Relaxed structures: CdHf on amorphous SiO2

The learned potential PET-MAD made the oxide and the electrode by melting and quenching. DFT then relaxed the atoms toward forces of 0.1 eV/Å.

A periodic stack of oxide and electrode (Cd28Hf27O68Si34), relaxed in r2SCAN:
157
Lattice="10.5 0 0 0 10.5 0 0 0 26.3411" pbc="T T T"
Si 5.53 1.3 0.039
Si 2.378 7.506 0.126
O 6.655 7.92 0.185
O 4.12 2.011 0.333
O 1.913 5.953 0.253
Si 5.182 8.654 0.346
O 9.146 9.037 0.354
O 8.439 3.395 0.566
Si 2.898 2.782 1.038
Si 8.038 8.114 1.058
O 6.598 1.588 1.21
O 1.966 8.475 1.366
O 8.825 6.769 1.587
Si 7.951 2.309 1.736
O 1.923 1.8 1.866
O 4.833 8.786 1.91
O 9.048 1.152 2.103
O 3.502 3.875 2.087
O 7.503 8.843 2.389
Si 1.705 9.055 2.881
O 0.132 9.566 2.889
Si 5.997 8.952 2.98
Si 9.124 6.395 3.133
O 7.565 2.988 3.174
Si 9.707 0.343 3.38
Si 1.867 1.408 3.432
O 2.495 10.391 3.435
O 10.314 5.313 3.597
Si 3.671 3.853 3.7
O 5.971 10.395 3.675
O 7.744 5.914 3.841
O 2.294 7.843 3.803
O 0.348 1.354 4.005
O 5.745 7.732 3.977
O 5.158 3.426 4.127
O 2.703 2.593 4.227
O 9.769 7.508 4.198
O 3.33 5.333 4.281
Si 6.666 3.013 4.54
O 8.538 10.469 4.475
Si 2.844 6.772 4.897
Si 6.963 0.063 4.962
Si 10.457 6.229 5.015
O 6.696 1.606 5.379
Si 7.722 5.625 5.458
O 7.216 4.104 5.6
Si 5.669 7.824 5.579
O 1.422 6.399 5.676
O 4.062 7.433 5.811
O 6.376 9.313 5.924
O 9.262 5.756 6.037
O 6.668 6.667 6.163
Cd 2.938 2.396 6.772
Cd 0.541 0.842 7.931
Cd 5.489 1.908 8.377
Cd 0.626 8.517 8.531
Cd 0.097 3.595 8.664
Cd 7.051 8.156 8.784
Cd 8.25 0.908 8.862
Cd 5.372 5.031 8.946
Cd 2.109 5.793 8.929
Cd 3.035 10.37 9.291
Hf 2.844 2.829 9.502
Cd 8.049 3.691 9.829
Cd 9.436 6.258 9.79
Cd 4.282 7.852 10.051
Hf 9.033 9.159 10.647
Hf 5.945 10.383 10.603
Hf 0.621 1.391 11.032
Cd 5.686 3.099 11.264
Cd 3.751 5.276 11.326
Hf 6.802 6.574 11.408
Hf 1.583 7.826 11.354
Cd 0.628 4.454 11.532
Hf 8.271 1.281 12.004
Hf 3.128 10.165 12.298
Hf 2.924 2.654 12.567
Hf 9.546 6.958 12.619
Hf 8.251 4.284 12.835
Hf 7.143 9.097 12.98
Hf 0.051 10.007 13.109
Hf 4.496 7.563 13.195
Hf 5.539 1.174 13.519
Cd 2.187 5.522 13.671
Hf 0.175 2.505 14.024
Hf 5.065 4.231 14.168
Hf 1.902 8.298 14.438
Hf 6.954 6.383 14.646
Cd 8.162 0.597 14.944
Hf 2.748 0.892 14.938
Hf 10.07 5.301 15.078
Cd 9.261 8.244 15.274
Hf 7.581 3.419 15.454
Hf 5.091 9.414 15.474
Hf 3.938 6.712 16.048
Hf 2.555 3.825 16.087
Cd 0.103 0.077 16.287
Hf 5.012 1.946 16.4
Cd 10.252 3.103 17.122
Hf 5.423 4.634 17.135
Cd 1.116 6.613 17.242
Cd 2.693 9.222 17.311
Cd 7.154 10.363 17.532
Cd 8.409 5.577 17.58
Cd 6.265 7.585 17.749
Cd 2.113 1.592 17.834
Cd 9.166 8.286 18.132
O 3.429 9.731 20.184
O 3.468 2.074 20.338
O 4.792 4.585 20.265
O 7.98 0.462 20.425
O 5.144 7.349 20.469
O 10.088 9.145 20.589
O 5.953 2.315 20.86
Si 4.651 8.867 20.885
Si 3.077 0.641 20.996
Si 4.545 3.122 20.997
O 5.732 10.095 20.952
O 1.47 0.615 21.156
Si 6.641 0.919 21.245
Si 5.064 5.891 21.255
Si 8.722 9.787 21.277
Si 0.503 9.964 21.716
O 7.661 8.75 21.947
O 6.351 5.416 22.2
O 3.773 5.953 22.256
O 9.652 0.068 22.416
O 3.855 0.639 22.448
O 4.11 8.583 22.395
O 4.013 3.43 22.517
O 7.189 1.145 22.764
O 1.298 9.031 22.757
Si 3.706 4.788 23.393
Si 4.256 9.851 23.383
Si 7.081 8.633 23.48
O 5.841 9.691 23.81
Si 6.419 5.633 23.856
O 6.42 7.24 23.876
O 2.284 4.844 24.17
Si 7.55 1.632 24.258
O 8.559 2.898 24.26
O 8.47 8.756 24.29
Si 1.558 9.28 24.337
O 4.994 5.025 24.395
O 3.068 9.898 24.504
O 7.647 5.14 24.83
O 0.307 10.124 24.946
O 6.13 1.921 25.001
O 1.558 7.891 25.125
O 8.33 0.595 25.229
Si 9.248 9.781 25.263
Si 8.758 4.043 25.4
O 10.293 4.654 25.38
Si 1.43 4.759 25.574
O 3.975 7.731 26.118
O 5.275 10.205 26.231
O 1.94 3.402 26.26

A periodic stack of oxide and electrode (Cd28Hf27O68Si34), relaxed in r2SCAN:
157
Lattice="10.5 0 0 0 10.5 0 0 0 27.1594" pbc="T T T"
O 1.434 6.336 0.067
O 3.79 0.528 0.2
O 2.746 4.09 0.683
O 5.401 9.041 0.928
Si 6.792 8.243 1.051
O 10.094 7.954 1.191
Si 0.586 6.698 1.406
O 7.93 9.307 1.439
Si 4.396 10.201 1.425
O 10.269 5.333 1.751
O 10.143 0.046 1.918
O 1.747 1.83 1.867
O 3.125 9.38 2.027
Si 2.527 3.262 2.086
Si 9.395 9.12 2.088
O 6.654 7.07 2.197
O 5.164 0.789 2.353
Si 0.379 1.313 2.615
O 1.572 7.227 2.598
O 9.965 2.684 2.683
O 3.921 3.004 2.843
Si 10.466 4.227 2.938
O 4.114 7.029 2.885
Si 2.877 8.088 2.971
O 1.587 4.126 3.096
Si 5.597 7.404 3.374
Si 4.749 1.8 3.555
O 9.208 8.599 3.623
O 5.746 9.037 3.697
O 0.758 0.687 4.065
O 9.717 4.872 4.176
O 5.944 2.498 4.392
O 3.817 0.876 4.521
O 2.832 8.73 4.455
O 5.863 7.068 4.973
Si 9.023 8.459 5.237
Si 6.017 8.705 5.295
Si 3.383 10.022 5.28
O 7.355 4.672 5.371
Si 8.909 5.211 5.525
Si 0.609 0.313 5.637
O 8.261 2.251 5.64
Si 6.869 3.092 5.608
O 9.054 6.867 5.68
O 7.54 9.035 5.727
O 10.133 9.491 5.865
O 4.766 9.467 6.061
O 2.104 10.413 6.199
O 0.159 1.677 6.354
O 9.586 4.261 6.678
Si 9.363 2.585 6.85
O 6.162 2.956 7.057
Cd 6.157 6.23 8.111
Cd 4.21 8.864 8.447
Cd 2.401 3.545 8.723
Cd 7.137 9.682 8.83
Hf 6.322 2.483 8.984
Cd 9.097 1.519 9.123
Cd 3.622 1.03 9.194
Cd 0.744 9.175 9.216
Hf 2.511 6.558 9.508
Cd 8.634 7.171 9.589
Cd 4.717 4.593 10.291
Hf 0.206 4.511 10.426
Hf 5.423 7.448 10.573
Cd 7.529 4.691 10.734
Cd 0.951 1.271 10.763
Hf 2.986 9.09 11.117
Hf 5.764 0.124 11.18
Hf 9.126 9.857 11.239
Hf 0.356 7.248 11.501
Cd 3.403 2.477 11.621
Hf 8.719 2.241 11.978
Hf 2.847 5.792 12.359
Cd 7.725 7.663 12.441
Hf 6.007 2.705 12.899
Hf 9.33 5.176 13.058
Hf 0.972 3.21 13.172
Cd 5.798 5.692 13.237
Hf 5.084 8.707 13.427
Cd 2.212 8.268 13.736
Hf 0.228 0.329 13.847
Hf 7.576 10.459 13.842
Hf 3.591 0.717 14.006
Hf 9.95 8.08 14.416
Hf 3.668 3.72 14.657
Hf 8.905 2.682 14.859
Hf 1.275 5.521 15.077
Hf 7.228 7.555 15.481
Cd 6.213 1.857 15.734
Hf 4.088 6.731 15.665
Hf 1.287 2.162 15.932
Cd 6.312 4.64 15.963
Hf 1.907 9.491 16.218
Hf 5.276 9.591 16.246
Cd 9.098 5.22 16.359
Hf 9.15 10.35 16.408
Cd 3.807 1.48 17.161
Cd 3.268 4.339 17.448
Cd 10.021 7.688 17.355
Cd 9.221 2.593 17.815
Cd 2.138 6.887 17.934
Cd 5.339 6.66 18.238
Cd 7.401 8.642 18.264
Cd 6.842 0.906 18.353
Cd 0.675 10.354 18.582
Cd 3.576 9.318 18.675
O 0.184 3.419 19.906
O 2.495 2.441 20.814
O 6.073 5.945 20.858
O 4.963 1.172 20.955
Si 0.901 2.409 21.034
O 8.565 4.565 21.025
O 0.391 0.861 21.13
Si 10.175 4.437 21.133
O 0.119 8.621 21.158
O 0.26 5.933 21.422
Si 3.949 2.386 21.486
O 4.676 3.808 21.472
Si 7.55 5.705 21.587
O 8.422 7.062 21.679
Si 10.029 7.299 21.917
Si 0.263 10.006 22.035
Si 5.317 5.131 22.121
O 0.348 3.4 22.235
Si 4.922 0.503 22.467
O 4.194 9.561 22.589
O 6.779 5.038 22.899
O 9.377 10.014 22.903
O 3.871 1.698 22.979
O 1.58 9.865 22.965
O 4.203 5.775 23.071
O 6.31 0.562 23.288
O 10.171 7.645 23.527
Si 2.946 9.316 23.632
O 2.843 7.752 24.027
Si 9.234 8.876 24.091
O 7.786 8.182 24.292
O 0.032 1.764 24.404
Si 3.89 6.583 24.45
Si 6.441 0.69 24.917
O 5.286 7.282 24.906
O 3.301 10.135 24.965
O 7.923 1.255 25.293
Si 9.521 0.932 25.442
O 5.161 1.552 25.431
Si 6.565 8.155 25.362
O 9.661 9.785 25.387
O 6.205 9.721 25.55
O 3.25 5.569 25.556
O 2.452 1.975 25.681
Si 0.902 2.423 25.672
Si 3.683 0.946 25.829
O 1.018 4.038 25.868
Si 2.13 4.996 26.618
O 10.329 1.648 26.709
O 7.083 7.562 26.774

A periodic stack of oxide and electrode (Cd28Hf27O68Si34), relaxed in r2SCAN:
157
Lattice="10.5 0 0 0 10.5 0 0 0 27.5002" pbc="T T T"
Si 1.968 9.44 0.216
O 0.982 1.974 0.341
Si 0.711 6.558 0.435
O 1.833 5.388 0.582
O 1.409 7.995 0.617
O 6.785 8.302 0.903
O 4.253 4.388 1.073
Si 4.342 2.749 1.188
O 9.968 6.529 1.456
O 1.997 10.383 1.53
Si 1.627 1.454 1.754
O 5.596 2.111 1.981
O 2.998 2.281 1.962
O 7.425 0.14 2.229
Si 7.131 9.019 2.296
Si 9.58 7.034 2.935
O 8.448 8.227 2.911
Si 6.616 1.355 2.99
O 0.593 1.637 2.991
O 5.676 8.898 3.044
O 7.482 2.54 3.67
O 9.012 5.724 3.691
O 0.519 7.351 3.672
O 3.464 0.072 4.139
Si 4.934 9.811 4.165
O 5.933 0.595 4.269
Si 0.297 2.123 4.527
O 0.289 3.761 4.48
Si 9.725 4.928 4.906
Si 1.232 6.862 5.068
O 9.332 1.751 5.2
Si 7.97 2.706 5.218
O 2.483 5.806 5.169
O 4.705 8.73 5.342
O 1.484 1.44 5.41
Si 2.987 0.827 5.537
O 8.492 4.192 5.632
O 1.854 8.233 5.653
O 4.003 2.04 5.846
O 4.733 4.611 5.837
O 0.011 6.038 5.811
O 6.651 2.64 6.213
Si 3.35 8.554 6.242
Si 3.53 5.566 6.428
Si 5.001 3.119 6.586
O 3.08 10.134 6.695
O 3.767 7.138 6.983
O 3.042 4.764 7.75
Cd 9.929 4.486 8.441
Hf 6.866 3.474 8.531
Cd 6.822 0.383 8.556
Cd 1.596 1.836 8.92
Cd 9.112 9.112 8.851
Cd 7.761 6.606 9.029
Hf 3.983 3.707 9.278
Cd 1.522 9.491 9.405
Cd 5.415 8.21 9.553
Hf 9.122 1.857 9.678
Cd 3.005 6.54 9.667
Cd 4.322 0.623 9.946
Hf 0.185 6.958 10.456
Hf 0.993 3.9 10.95
Cd 8.467 4.536 10.967
Hf 5.644 5.58 11.002
Hf 6.47 2.491 11.248
Hf 6.942 9.961 11.438
Hf 9.969 10.159 11.537
Hf 3.112 8.824 11.759
Hf 2.115 1.264 11.857
Cd 8.17 7.367 12.118
Cd 3.986 3.483 12.405
Hf 2.424 6.09 12.477
Hf 9.437 2.217 12.778
Hf 4.743 0.366 13.085
Hf 10.085 5.37 13.235
Hf 0.448 8.16 13.29
Hf 5.573 7.811 13.389
Hf 6.783 4.814 13.626
Hf 1.436 3.372 13.929
Hf 8.391 9.676 14.102
Hf 0.921 0.437 14.475
Cd 6.869 1.867 14.479
Cd 3.959 5.323 14.805
Hf 3.023 8.572 14.762
Hf 3.843 2.143 15.348
Hf 9.172 3.72 15.404
Hf 8.445 6.679 15.404
Cd 5.683 9.992 15.694
Hf 0.931 5.8 15.908
Hf 0.163 8.693 16.221
Cd 5.586 7.075 16.347
Cd 6.19 4.061 16.425
Cd 9.102 0.901 16.455
Cd 1.121 2.529 16.8
Cd 2.641 -0.001 17.137
Cd 3.284 4.479 17.488
Cd 7.823 8.944 17.458
Cd 5.368 1.6 17.805
Cd 2.598 7.479 17.768
Cd 9.825 4.242 18.257
Cd 7.523 5.872 18.365
Cd 10.137 7.059 18.535
Cd 4.889 9.211 18.501
O 8.453 1.324 20.16
O 0.359 2.51 20.471
O 0.468 10.326 20.638
Si 10.006 1.145 20.782
O 0.967 7.586 20.941
O 1.597 4.848 21.206
Si 7.806 1.205 21.706
Si 0.77 3.507 21.685
Si 0.717 9.057 21.661
O 6.838 10.391 21.67
Si 1.573 6.352 21.862
O 9.357 1.156 22.294
O 3.049 6.84 22.336
O 9.81 8.948 22.444
O 9.961 4.067 22.494
O 4.752 8.852 22.635
O 2.046 9.235 22.621
O 6.999 2.257 22.676
O 1.57 2.563 22.754
Si 6.123 9.649 22.946
Si 3.301 8.267 23.097
O 0.617 6.285 23.174
O 7.316 8.662 23.477
Si 10.343 4.992 23.782
Si 8.894 9.02 23.758
O 5.735 0.357 23.973
Si 6.33 1.877 24.129
Si 1.439 2.658 24.378
O 8.911 10.462 24.469
O 5.237 2.954 24.625
O 9.049 5.445 24.627
O 0.928 4.173 24.674
O 3.298 8.022 24.706
O 9.56 8.02 24.805
O 2.841 2.191 25.003
O 0.392 1.715 25.148
O 7.364 1.805 25.374
Si 9.21 6.708 25.642
Si 4.053 2.943 25.733
Si 8.219 0.513 25.819
O 5.58 8.137 25.959
O 3.507 4.418 26.096
Si 4.002 8.019 26.174
O 7.422 9.777 26.439
O 0.03 6.383 26.494
O 7.876 7.031 26.471
Si 0.32 1.105 26.64
O 0.995 10.134 26.626
Si 6.929 8.303 26.811
O 9.25 0.981 26.958
O 3.429 9.261 27.044
O 4.432 2.212 27.14
O 3.818 6.71 27.101
Si 3.348 5.229 27.495

A periodic stack of oxide and electrode (Cd28Hf27O68Si34), relaxed in r2SCAN:
157
Lattice="10.5 0 0 0 10.5 0 0 0 26.7464" pbc="T T T"
O 3.609 9.352 0.124
Si 7.597 4.615 0.245
O 6.324 5.604 0.29
O 0.235 3.311 0.673
Si 4.821 6.022 0.723
O 8.941 5.314 0.801
O 2.784 2.772 1.082
O 8.899 9.962 1.12
O 7.373 3.313 1.177
O 0.965 5.759 1.317
Si 10.273 4.667 1.439
O 4.749 7.423 1.544
Si 3.654 8.62 1.589
O 4.238 4.878 1.689
O 2.2 8.011 1.921
O 5.145 2.421 2.074
Si 3.846 3.382 2.125
O 10.053 7.808 2.148
Si 0.984 7.054 2.3
Si 6.635 2.843 2.535
Si 9.467 9.279 2.471
O 4.002 9.716 2.703
O 10.041 4.414 3.032
O 0.215 10.029 3.169
O 7.52 1.692 3.267
O 8.204 9.333 3.482
O 3.218 3.473 3.609
O 6.439 4.044 3.639
O 1.227 1.793 3.77
O 1.084 6.434 3.809
O 7.461 6.827 3.775
Si 4.514 9.94 4.217
Si 0.205 5.159 4.327
Si 7.252 8.37 4.336
Si 0.451 0.528 4.42
O 4.983 0.989 4.39
O 5.759 8.913 4.436
Si 2.105 2.866 4.603
Si 8.088 1.61 4.806
O 9.492 0.934 4.943
O 1.144 4.095 5.106
Si 6.761 3.944 5.23
O 8.168 3.143 5.344
O 9.529 5.75 5.28
Si 8.052 6.395 5.261
O 3.393 9.757 5.348
O 1.162 0.031 5.772
O 7.063 0.865 5.83
O 7.893 7.935 5.82
Si 5.515 1.405 5.883
O 2.722 2.084 5.884
O 6.977 5.375 5.929
O 5.613 3.062 5.991
Si 2.76 0.406 6.45
O 4.6 0.753 7.006
Cd 1.169 6.892 7.58
Cd 10.397 10.15 7.961
Cd 2.256 3.385 8.07
Cd 5.208 3.839 8.471
Cd 5.081 9.296 8.834
Cd 9.186 7.779 8.946
Cd 7.882 0.676 9.047
Cd 2.463 0.628 9.063
Cd 6.299 6.593 9.276
Hf 0.191 4.982 9.72
Hf 3.109 5.722 9.679
Cd 7.93 3.588 9.931
Cd 1.846 8.48 9.963
Cd 10.417 1.778 10.329
Hf 5.094 1.314 10.509
Hf 7.169 9.039 11.044
Hf 2.537 3.243 11.14
Hf 5.508 4.546 11.237
Hf 8.5 6.402 11.391
Hf 4.344 7.724 11.368
Cd 10.062 9.273 11.529
Hf 2.595 0.193 12.073
Hf 7.611 1.488 12.09
Hf 1.188 6.418 12.064
Hf 9.777 3.946 12.387
Hf 5.539 10.139 13.135
Hf 4.697 2.376 13.186
Hf 10.275 1.099 13.418
Hf 3.716 5.392 13.358
Hf 6.238 7.143 13.555
Cd 7.072 4.247 13.716
Cd 1.712 3.216 14.013
Hf 0.861 9.05 14.221
Hf 8.303 9.316 14.15
Cd 9.344 6.36 14.258
Hf 3.446 8.08 14.333
Hf 2.839 0.603 15.026
Hf 7.496 1.464 15.067
Cd 9.581 3.575 15.389
Hf 1.578 5.973 15.523
Hf 5.704 9.157 15.941
Cd 3.537 3.572 16.135
Hf 10.455 0.688 16.296
Hf 4.521 6.373 16.375
Cd 7.483 6.902 16.499
Cd 6.69 4.083 16.593
Cd 10.052 7.979 16.713
Cd 5.187 1.374 16.965
Hf 2.399 8.786 16.954
Cd 0.852 3.503 17.533
Cd 7.962 10.093 17.571
Cd 2.435 1.15 18.031
Cd 2.174 6.126 18.364
Cd 4.844 8.483 18.652
Cd 0.139 10.011 18.93
O 5.087 4.627 19.813
O 2.797 2.862 20.811
O 7.655 3.879 20.772
O 10.486 3.888 20.871
Si 3.894 4.128 20.873
Si 6.234 4.663 21.044
O 2.576 5.168 21.031
O 9.184 1.697 21.398
Si 1.56 3.871 21.362
O 0.067 9.816 21.418
Si 9.038 3.323 21.472
O 6.569 6.175 21.557
O 8.706 7.7 21.664
O 5.075 3.993 22.048
Si 9.899 0.588 22.312
Si 9.728 8.723 22.366
Si 7.491 7.053 22.558
O 1.434 3.647 22.958
O 8.829 3.655 23.034
O 8.938 9.999 23.087
O 6.795 8.307 23.315
O 0.399 1.228 23.408
O 0.123 7.897 23.424
O 8.104 6.1 23.699
O 2.418 5.798 23.884
Si 1.389 4.607 24.245
Si 8.807 4.746 24.222
O 3.434 8.107 24.476
O 5.113 10.103 24.537
O 10.358 5.046 24.567
Si 6.46 9.134 24.672
Si 0.646 0.712 24.944
O 1.258 9.727 24.875
Si 0.486 8.305 24.968
Si 2.824 6.759 25.106
O 7.944 4.185 25.459
Si 4.328 9.007 25.472
O 7.532 9.97 25.5
O 2.005 4.034 25.609
O 9.742 0.694 25.729
O 1.394 7.228 25.734
O 5.714 8.131 25.736
O 1.634 1.582 25.833
O 9.635 8.512 25.814
O 3.821 6.131 26.191
Si 8.932 9.908 26.264
Si 1.652 2.925 26.721

A periodic stack of oxide and electrode (Cd28Hf27O68Si34), relaxed in r2SCAN:
157
Lattice="10.5 0 0 0 10.5 0 0 0 27.2807" pbc="T T T"
O 5.568 4.334 0.057
Si 0.518 5.995 0.145
O 1.175 1.691 0.314
Si 0.239 3.039 0.433
O 4.375 7.933 0.6
O 7.037 9.809 0.609
O 0.764 4.518 0.783
O 0.692 9.614 0.827
O 0.045 7.067 1.266
Si 5.438 5.049 1.496
O 9.601 2.769 1.565
O 3.904 5.598 1.631
O 6.609 6.214 1.661
Si 3.725 7.198 1.874
Si 0.782 8.377 1.885
Si 7.331 10.234 2.117
O 2.278 7.842 2.161
O 8.9 0.048 2.342
O 6.431 1.078 2.408
O 5.984 4.262 2.833
O 8.626 4.901 2.857
Si 9.347 3.488 2.997
Si 7.117 5.504 3.094
O 4.606 7.454 3.198
O 6.872 9.049 3.156
O 4.526 10.03 3.233
O 0.139 8.919 3.291
Si 5.295 0.926 3.534
Si 9.918 10.345 3.594
Si 5.384 8.73 3.744
O 0.602 0.98 3.772
O 4.124 1.995 3.823
O 0.304 3.597 3.755
O 8.443 2.503 3.936
O 6.991 6.357 4.399
Si 0.747 2.345 4.682
O 8.974 0.095 4.93
O 6.083 0.764 4.984
Si 8.711 1.672 5.3
Si 3.587 1.847 5.362
O 2.162 2.577 5.4
O 5.173 8.73 5.368
O 3.453 0.286 5.851
O 10.143 2.207 5.894
Si 3.795 9.197 6.201
O 4.743 2.503 6.327
Si 6.054 1.517 6.43
O 7.588 2.108 6.394
Cd 6.19 6.272 6.357
O 5.922 0.732 7.838
Cd 7.835 3.695 8.273
Cd 10.283 5.149 8.294
Cd 4.088 7.774 8.329
Cd 10.317 2.102 8.577
Cd 5.254 5.143 8.719
Cd 7.848 6.986 8.676
Hf 6.444 9.632 9.058
Cd 2.778 2.845 9.436
Cd 2.408 5.792 9.403
Cd 9.371 9.751 9.411
Hf 5.668 2.099 9.771
Cd 0.018 7.255 10.148
Cd 3.596 9.868 10.342
Cd 1.165 0.661 10.565
Hf 7.544 4.73 10.883
Hf 8.573 1.555 11.021
Hf 0.571 3.992 11.02
Hf 5.154 7.357 11.199
Hf 4.273 4.649 11.505
Hf 7.899 8.042 11.578
Hf 6.018 10.456 11.83
Cd 2.118 6.935 12.069
Hf 3.446 1.783 12.226
Hf 6.251 2.701 12.568
Hf 10.402 9.296 12.569
Hf 9.738 6.25 12.875
Hf 9.125 3.62 13.186
Hf 0.571 1.62 13.293
Hf 6.793 5.753 13.482
Hf 2.885 9.609 13.475
Hf 8.316 0.531 13.879
Hf 1.525 4.376 13.962
Cd 5.845 8.562 13.986
Hf 3.892 6.548 14.256
Cd 4.431 3.74 14.601
Hf 8.589 8.101 14.65
Hf 5.263 0.755 14.796
Hf 1.193 7.393 15.158
Hf 2.591 1.611 15.43
Cd 7.192 3.139 15.404
Hf 0.264 10.156 15.528
Hf 9.478 5.366 15.725
Hf 10.32 2.579 16.059
Cd 3.393 9.316 16.297
Cd 6.476 6.251 16.399
Cd 2.094 4.48 16.777
Cd 8.181 0.559 16.882
Cd 6.16 9.1 16.991
Cd 3.645 6.74 17.383
Cd 4.791 1.599 17.572
Cd 8.878 7.923 17.57
Cd 7.961 3.958 17.935
Cd 1.141 8.399 18.02
Cd 4.944 4.345 18.194
O 8.579 4.232 20.133
O 0.549 2.854 20.397
O 0.463 5.59 20.395
Si 10.171 4.186 20.69
O 1.742 0.403 21.326
O 1.73 8.042 21.381
Si 0.84 1.767 21.604
Si 1.177 6.478 21.61
Si 8.032 4.564 21.696
O 8.887 8.593 21.695
O 9.845 1.041 21.759
O 7.915 6.168 21.835
O 2.321 5.417 22.1
O 6.702 3.831 22.207
O 9.53 4.111 22.242
Si 1.625 9.498 22.2
Si 9.318 10.071 22.315
O 10.465 6.674 22.647
Si 8.936 7.202 22.572
O 1.617 2.787 22.705
O 4.119 3.589 22.963
O 0.206 9.58 23.029
O 7.89 10.41 22.966
Si 2.57 4.112 23.075
Si 5.667 3.297 23.372
O 2.695 9.651 23.398
O 5.999 1.708 23.574
Si 7.311 0.899 24.083
O 8.493 7.196 24.124
O 8.533 1.927 24.418
O 2.321 4.841 24.541
O 1.822 7.614 24.669
O 5.981 4.04 24.757
Si 2.277 9.184 24.903
Si 2.529 6.272 25.307
O 7.079 0.021 25.413
O 4.107 6.626 25.487
O 1.229 10.194 25.644
Si 8.61 6.782 25.691
O 3.615 9.213 25.792
O 6.057 8.252 25.922
Si 8.889 2.154 25.978
O 7.533 5.626 26.066
O 10.101 3.188 26.218
Si 6.7 4.24 26.191
O 10.014 6.124 26.164
Si 4.537 7.981 26.288
O 8.507 8.252 26.402
Si 7.223 9.246 26.408
O 9.476 0.738 26.626
O 7.571 2.906 26.575
O 1.988 6.293 26.83
Si 0.531 0.285 27

A periodic stack of oxide and electrode (Cd28Hf27O68Si34), relaxed in r2SCAN:
157
Lattice="10.5 0 0 0 10.5 0 0 0 25.2344" pbc="T T T"
Si 6.958 4.885 0.217
O 9.281 2.641 0.308
Si 4.167 5.969 0.351
O 3.276 4.618 0.593
O 5.752 9.816 0.723
Si 4.373 0.201 0.751
O 5.675 5.644 0.769
O 8.34 9.998 0.815
O 0.926 5.6 0.902
Si 0.657 7.197 0.858
O 9.543 7.357 0.924
O 3.14 9.708 1.024
O 1.208 2.919 1.155
O 8.116 5.081 1.34
Si 1.879 4.4 1.387
O 3.697 7.123 1.358
Si 10.212 2.43 1.611
O 4.408 1.337 1.918
Si 8.733 6.434 1.983
O 1.418 8.028 2.039
Si 2.999 8.425 1.997
O 10.075 0.887 2.178
Si 8.615 0.122 2.28
O 7.566 1.344 2.464
O 7.508 7.25 2.635
O 9.678 3.437 2.756
O 2.059 4.493 2.991
O 9.886 6.221 3.11
O 5.874 3.219 3.156
Si 4.678 2.064 3.343
O 3.735 8.881 3.359
O 8.327 9.569 3.491
Si 7.004 2.15 3.736
Si 7.587 8.16 3.977
O 3.304 2.468 4.072
Si 2.139 3.589 4.328
O 5.741 1.221 4.368
Si 9.651 3.402 4.373
O 6.065 8.246 4.528
O 8.259 2.553 4.688
O 0.687 2.846 4.69
Si 9.849 6.344 4.728
Si 4.412 8.283 4.729
O 3.597 6.861 4.877
O 8.646 7.427 5.019
O 9.437 4.811 5.122
O 0.792 6.673 5.429
O 2.492 4.594 5.513
Si 2.433 6.209 5.878
O 4.117 9.204 6
Cd 0.984 1.117 6.85
Cd 5.707 1.169 6.881
Cd 7.743 3.022 7.866
Cd 8.791 0.132 8.022
Hf 4.045 9.421 7.989
Cd 3.821 6.44 8.155
Hf 0.625 6.411 8.327
Hf 3.253 1.759 8.805
Hf 10.408 3.311 8.875
Cd 6.804 8.621 9.095
Cd 5.444 4.025 9.172
Hf 8.163 5.697 9.347
Hf 1.183 10.075 9.28
Hf 6.176 1.109 9.71
Hf 2.687 4.554 10.081
Hf 9.64 8.117 10.437
Hf 2.212 7.582 10.532
Hf 5.146 6.677 10.844
Cd 9.018 0.439 10.872
Hf 3.828 10.082 10.86
Hf 0.087 5.312 10.987
Hf 1.207 2.179 11.136
Hf 8.34 3.292 11.1
Hf 4.052 2.3 11.809
Hf 5.884 4.301 12.242
Hf 6.433 8.991 12.169
Hf 1.13 9.941 12.243
Hf 8.104 6.463 12.437
Hf 6.821 1.332 12.871
Hf 3.055 4.971 12.98
Cd 3.518 7.975 13.241
Cd 0.597 7.172 13.313
Cd 9.724 1.705 13.428
Hf 8.939 9.323 13.688
Cd 0.203 4.385 13.877
Cd 4.307 0.059 13.98
Hf 2.051 1.864 14.043
Hf 7.792 3.946 14.205
Hf 5.785 6.335 14.339
Hf 4.827 3.178 14.797
Cd 1.462 9.421 15.05
Cd 8.788 6.661 15.331
Cd 6.54 9.179 15.332
Cd 7.805 1.277 15.739
Cd 3.247 6.097 15.854
Cd 0.072 1.221 16.334
Cd 1.943 3.632 16.319
Cd 3.077 0.77 16.656
Cd 9.52 3.932 16.787
Cd 6.619 4.694 16.804
Cd 9.409 9.043 16.821
Cd 4.248 8.614 16.855
Cd 5.564 1.742 17.431
Cd 0.98 5.934 17.809
Cd 1.566 8.675 17.973
O 7.861 9.897 19.295
O 9.715 1.323 19.601
O 2.105 1.635 19.76
O 6.996 7.045 19.776
O 7.249 2.057 20.038
O 4.723 2.362 20.037
Si 8.268 0.79 20.147
Si 7.402 8.569 20.186
O 1.694 5.479 20.333
Si 0.58 1.681 20.395
O 6.2 4.535 20.476
Si 3.366 1.912 20.792
Si 6.076 2.931 20.758
O 0.406 3.191 21.037
Si 6.825 5.943 21.025
O 6.353 9.274 21.264
Si 1.628 4.195 21.416
O 8.557 8.397 21.37
O 0.677 0.511 21.487
O 2.911 3.236 21.625
Si 1.96 6.524 21.608
O 3.471 7.039 21.552
O 8.258 5.507 21.671
O 8.276 0.419 21.757
O 3.724 0.691 21.793
O 1.036 7.789 21.975
O 5.912 6.703 22.145
Si 7.684 9.473 22.264
O 5.917 2.662 22.365
O 1.681 5.269 22.66
Si 4.533 7.343 22.737
Si 0.633 0.317 23.067
O 8.308 2.686 23.114
O 4.368 8.932 23.126
Si 8.834 5.599 23.19
Si 3.622 10.383 23.198
O 9.517 7.01 23.418
Si 0.215 8.043 23.36
O 10.138 9.576 23.417
O 2.054 10.249 23.543
O 9.916 4.45 23.646
O 0.274 1.774 23.676
Si 6.826 2.449 23.695
O 7.36 9.105 23.793
Si 9.64 2.888 23.984
O 7.529 5.581 24.123
O 4.138 6.491 24.056
O 6.842 0.984 24.317
O 4.186 0.759 24.462
O 1.151 7.777 24.658
O 6.495 3.41 24.959
Si 7.074 10.086 25.061
